Relaxed surfaces of MgCrO4 (Cmcm)

Miller indices refer to the conventional cell with roughly a = 5.5 Å, b = 8.3 Å, c = 6.2 Å. A slab's termination, or an adsorbate's site, needn't be the most stable one. Unless it was free, the lattice is the bulk crystal's, which may come from another functional.

A (011) slab with H2O added as an adsorbate (Cr6H2Mg6O25), relaxed in r2SCAN+U with the first 8 atoms held:
39
Lattice="5.4857 0 0 0 10.4582 0 0 0 21.6128" pbc="T T F"
O 5.484 4.761 5.788
O 5.479 10.281 5.91
O 1.324 2.214 5.995
O 4.151 2.215 5.992
Cr 5.479 1.394 6.468
Mg 2.737 3.183 7.031
Mg 5.482 8.745 7.101
Cr 5.481 5.169 7.297
O 0.044 6.819 7.369
O 1.394 4.466 7.934
O 4.064 4.558 7.979
O 0.009 1.329 8.094
O 2.768 1.872 8.517
O 1.411 9.291 8.586
O 4.168 9.305 8.583
O 2.828 7.022 8.688
Cr 2.799 8.555 9.182
Mg 2.573 5.166 9.381
Mg 0.097 0.133 9.701
Cr 2.845 2.024 10.11
O 0.942 5.64 10.475
O 3 3.591 10.551
O 4.097 1.159 10.666
O 1.402 1.42 10.752
O 2.807 8.595 10.791
O 0.09 9.36 11.312
Cr 0.371 5.607 12.004
O 4.346 6.265 12.049
Mg 0.976 2.196 12.535
O 0.368 4.041 12.558
Mg 2.965 7.739 12.661
O 1.409 6.488 12.905
Cr 0.13 9.601 12.914
O 5.318 0.755 13.24
H 3.527 1.397 13.374
O 1.642 9.222 13.439
O 2.565 1.429 13.54
O 4.455 8.69 13.609
H 2.345 0.492 13.731
